Relaxed structures: Pm-3m YMg(100) on Cmcm SnSe(010)

5 cells of YMg(100) on 4 of SnSe(010), with [02-1] along [001]; the film is strained by +0.1% and −0.5% in the plane and +0.4% along its normal. The learned potential PET-MAD placed the film on the substrate, for up to three pairs of terminations. DFT then relaxed up to 6 Å on each side of the interface, with the rest of the substrate held and the rest of the film rigid, and the same atoms of each slab alone.

The interface (20 Mg, 32 Se, 32 Sn and 20 Y atoms), relaxed in r2SCAN+rVV10:
104
Lattice="8.4568 0 0 0 8.5105 0 0 0 50.4" pbc="T T F"
Sn 0.921 4.089 6.928
Sn 5.149 4.089 6.928
Sn 0.921 8.344 6.928
Sn 5.149 8.344 6.928
Se 3.192 2.057 7.174
Se 7.42 2.057 7.174
Se 3.192 6.312 7.174
Se 7.42 6.312 7.174
Se 1.073 4.179 9.628
Se 5.301 4.179 9.628
Se 1.073 8.434 9.628
Se 5.301 8.434 9.628
Sn 3.019 1.94 9.876
Sn 7.248 1.94 9.876
Sn 3.019 6.195 9.876
Sn 7.248 6.195 9.876
Sn 1.057 2.128 12.864
Sn 5.285 2.128 12.864
Sn 1.057 6.383 12.864
Sn 5.285 6.383 12.864
Se 3.171 0 13.111
Se 7.4 0 13.111
Se 3.171 4.255 13.111
Se 7.4 4.255 13.111
Se 1.057 2.128 15.57
Se 5.285 2.128 15.57
Se 1.057 6.383 15.57
Se 5.285 6.383 15.57
Sn 3.171 0 15.816
Sn 7.4 0 15.816
Sn 3.171 4.255 15.816
Sn 7.4 4.255 15.816
Sn 1.057 0 18.733
Sn 5.285 0 18.733
Sn 1.057 4.255 18.733
Sn 5.285 4.255 18.733
Se 3.171 2.128 18.979
Se 7.4 2.128 18.979
Se 3.171 6.383 18.979
Se 7.4 6.383 18.979
Se 1.057 0 21.439
Se 5.285 0 21.439
Se 1.057 4.255 21.439
Se 5.285 4.255 21.439
Sn 3.171 2.128 21.685
Sn 7.4 2.128 21.685
Sn 3.171 6.383 21.685
Sn 7.4 6.383 21.685
Sn 4.901 7.161 24.372
Sn 0.454 7.017 24.483
Sn 4.518 2.714 24.697
Se 6.927 0.256 24.921
Se 2.275 4.16 24.963
Se 7.136 4.879 25.052
Se 3.076 0.548 25.215
Sn 0.135 2.717 25.906
Se 4.569 6.196 26.977
Se 1.121 6.962 27.228
Sn 7.648 5.242 27.679
Y 2.469 4.48 27.751
Sn 3.842 8.467 27.912
Se 5.063 3.272 28.218
Sn 6.594 0.103 29.212
Se 1.553 2.126 29.227
Y 5.254 5.931 29.681
Y 7.448 3.006 29.774
Y 1.008 7.965 29.842
Y 4.111 1.697 30.293
Sn 2.336 5.13 30.901
Mg 8.007 5.683 31.988
Mg 6.619 0.47 32.085
Mg 1.424 2.288 32.074
Mg 3.43 7.56 32.15
Mg 4.964 4.066 32.299
Y 2.295 4.874 34.038
Y 0.703 8.277 34.034
Y 4.054 1.457 34.134
Y 7.387 3.094 34.063
Y 5.77 6.596 34.206
Mg 6.582 0.607 35.941
Mg 1.508 2.309 35.941
Mg 4.891 4.011 35.941
Mg 8.274 5.713 35.941
Mg 3.199 7.415 35.941
Y 4.045 1.458 37.85
Y 7.428 3.16 37.85
Y 2.354 4.862 37.85
Y 5.736 6.564 37.85
Y 0.662 8.266 37.85
Mg 6.585 0.606 39.728
Mg 1.51 2.308 39.728
Mg 4.893 4.011 39.728
Mg 8.276 5.713 39.728
Mg 3.202 7.415 39.728
Y 4.045 1.455 41.645
Y 7.428 3.157 41.645
Y 2.354 4.859 41.645
Y 5.737 6.562 41.645
Y 0.663 8.264 41.645
Mg 6.585 0.604 43.594
Mg 1.511 2.306 43.594
Mg 4.894 4.008 43.594
Mg 8.276 5.71 43.594
Mg 3.202 7.412 43.594

The strained slab of Pm-3m YMg(100) alone (20 Mg and 20 Y atoms), relaxed in r2SCAN+rVV10:
40
Lattice="8.4568 0 0 0 8.5105 0 0 0 26.88" pbc="T T F"
Y 0.084 0.045 6.88
Y 3.467 1.75 6.878
Y 6.85 3.45 6.878
Y 1.776 5.153 6.881
Y 5.158 6.854 6.878
Mg 6.003 0.897 8.675
Mg 0.93 2.599 8.675
Mg 4.314 4.301 8.676
Mg 7.694 6.003 8.675
Mg 2.622 7.708 8.675
Y 0.084 0.046 10.54
Y 3.467 1.75 10.541
Y 6.85 3.45 10.541
Y 1.776 5.154 10.539
Y 5.158 6.855 10.54
Mg 6.004 0.898 12.431
Mg 0.929 2.6 12.431
Mg 4.312 4.302 12.431
Mg 7.695 6.004 12.431
Mg 2.621 7.706 12.431
Y 0.084 0.047 14.339
Y 3.467 1.749 14.339
Y 6.849 3.451 14.339
Y 1.775 5.153 14.339
Y 5.158 6.855 14.339
Mg 6.006 0.897 16.218
Mg 0.932 2.599 16.218
Mg 4.315 4.301 16.218
Mg 7.697 6.004 16.218
Mg 2.623 7.706 16.218
Y 0.084 0.044 18.135
Y 3.467 1.746 18.135
Y 6.85 3.448 18.135
Y 1.776 5.151 18.135
Y 5.158 6.853 18.135
Mg 6.006 0.895 20.083
Mg 0.932 2.597 20.083
Mg 4.315 4.299 20.083
Mg 7.698 6.001 20.083
Mg 2.624 7.703 20.083

The interface (20 Mg, 32 Se, 32 Sn and 20 Y atoms), relaxed in r2SCAN+rVV10:
104
Lattice="8.4568 0 0 0 8.5105 0 0 0 50.4" pbc="T T F"
Sn 0.921 4.089 6.963
Sn 5.149 4.089 6.963
Sn 0.921 8.344 6.963
Sn 5.149 8.344 6.963
Se 3.192 2.057 7.209
Se 7.42 2.057 7.209
Se 3.192 6.312 7.209
Se 7.42 6.312 7.209
Se 1.073 4.179 9.664
Se 5.301 4.179 9.664
Se 1.073 8.434 9.664
Se 5.301 8.434 9.664
Sn 3.019 1.94 9.912
Sn 7.248 1.94 9.912
Sn 3.019 6.195 9.912
Sn 7.248 6.195 9.912
Sn 1.057 2.128 12.9
Sn 5.285 2.128 12.9
Sn 1.057 6.383 12.9
Sn 5.285 6.383 12.9
Se 3.171 0 13.146
Se 7.4 0 13.146
Se 3.171 4.255 13.146
Se 7.4 4.255 13.146
Se 1.057 2.128 15.606
Se 5.285 2.128 15.606
Se 1.057 6.383 15.606
Se 5.285 6.383 15.606
Sn 3.171 0 15.852
Sn 7.4 0 15.852
Sn 3.171 4.255 15.852
Sn 7.4 4.255 15.852
Sn 1.057 0 18.769
Sn 5.285 0 18.769
Sn 1.057 4.255 18.769
Sn 5.285 4.255 18.769
Se 3.171 2.128 19.015
Se 7.4 2.128 19.015
Se 3.171 6.383 19.015
Se 7.4 6.383 19.015
Se 1.057 0 21.475
Se 5.285 0 21.475
Se 1.057 4.255 21.475
Se 5.285 4.255 21.475
Sn 3.171 2.128 21.721
Sn 7.4 2.128 21.721
Sn 3.171 6.383 21.721
Sn 7.4 6.383 21.721
Sn 1.419 2.206 24.611
Sn 5.428 2.409 24.646
Sn 1.315 6.73 24.607
Sn 5.56 6.59 24.657
Se 7.569 0.047 24.894
Se 3.329 4.294 24.914
Se 7.436 4.39 24.905
Se 3.242 0.139 24.969
Se 1.232 6.417 27.444
Se 1.127 2.244 27.452
Se 5.452 2.168 27.465
Sn 7.65 4.338 27.549
Se 5.347 6.527 27.475
Sn 7.54 0.225 27.603
Sn 3.317 4.513 27.622
Sn 3.382 0.142 27.99
Mg 4.338 2.814 30.018
Mg 0.803 1.285 30.08
Mg 2.161 6.281 30.083
Mg 5.873 7.658 30.051
Mg 7.485 4.573 30.416
Y 3.315 0.263 32.004
Y 6.689 1.931 32.207
Y 1.638 3.691 32.215
Y 4.911 5.358 32.217
Y 8.341 7.136 32.251
Mg 0.803 1.136 34.081
Mg 4.14 2.777 34.083
Mg 7.509 4.524 34.055
Mg 2.433 6.279 34.087
Mg 5.776 7.925 34.086
Y 3.287 0.273 35.925
Y 6.67 1.975 35.925
Y 1.595 3.677 35.925
Y 4.978 5.379 35.925
Y 8.361 7.082 35.925
Mg 0.75 1.124 37.833
Mg 4.132 2.826 37.833
Mg 7.515 4.528 37.833
Mg 2.441 6.23 37.833
Mg 5.824 7.932 37.833
Y 3.285 0.273 39.731
Y 6.667 1.976 39.731
Y 1.593 3.678 39.731
Y 4.976 5.38 39.731
Y 8.358 7.082 39.731
Mg 0.752 1.126 41.632
Mg 4.134 2.828 41.632
Mg 7.517 4.53 41.632
Mg 2.443 6.232 41.632
Mg 5.826 7.934 41.632
Y 3.288 0.271 43.466
Y 6.67 1.973 43.466
Y 1.596 3.675 43.466
Y 4.979 5.378 43.466
Y 8.361 7.08 43.466

The strained slab of Pm-3m YMg(100) alone (20 Mg and 20 Y atoms), relaxed in r2SCAN+rVV10:
40
Lattice="8.4568 0 0 0 8.5105 0 0 0 26.88" pbc="T T F"
Mg 0.748 1.133 6.758
Mg 4.144 2.832 6.765
Mg 7.529 4.541 6.767
Mg 2.437 6.23 6.765
Mg 5.833 7.948 6.765
Y 3.293 0.279 8.774
Y 6.674 1.986 8.777
Y 1.605 3.684 8.776
Y 4.983 5.389 8.774
Y 8.366 7.09 8.777
Mg 0.755 1.132 10.676
Mg 4.138 2.834 10.676
Mg 7.521 4.537 10.676
Mg 2.446 6.238 10.676
Mg 5.829 7.941 10.676
Y 3.292 0.281 12.543
Y 6.674 1.984 12.543
Y 1.6 3.686 12.543
Y 4.983 5.388 12.543
Y 8.366 7.09 12.543
Mg 0.754 1.133 14.451
Mg 4.137 2.835 14.451
Mg 7.52 4.537 14.451
Mg 2.446 6.239 14.451
Mg 5.829 7.941 14.451
Y 3.289 0.282 16.349
Y 6.672 1.984 16.349
Y 1.598 3.686 16.349
Y 4.981 5.388 16.349
Y 8.363 7.09 16.349
Mg 0.756 1.134 18.25
Mg 4.139 2.836 18.25
Mg 7.522 4.538 18.25
Mg 2.448 6.24 18.25
Mg 5.83 7.942 18.25
Y 3.292 0.28 20.084
Y 6.675 1.982 20.084
Y 1.601 3.684 20.084
Y 4.984 5.386 20.084
Y 8.366 7.088 20.084
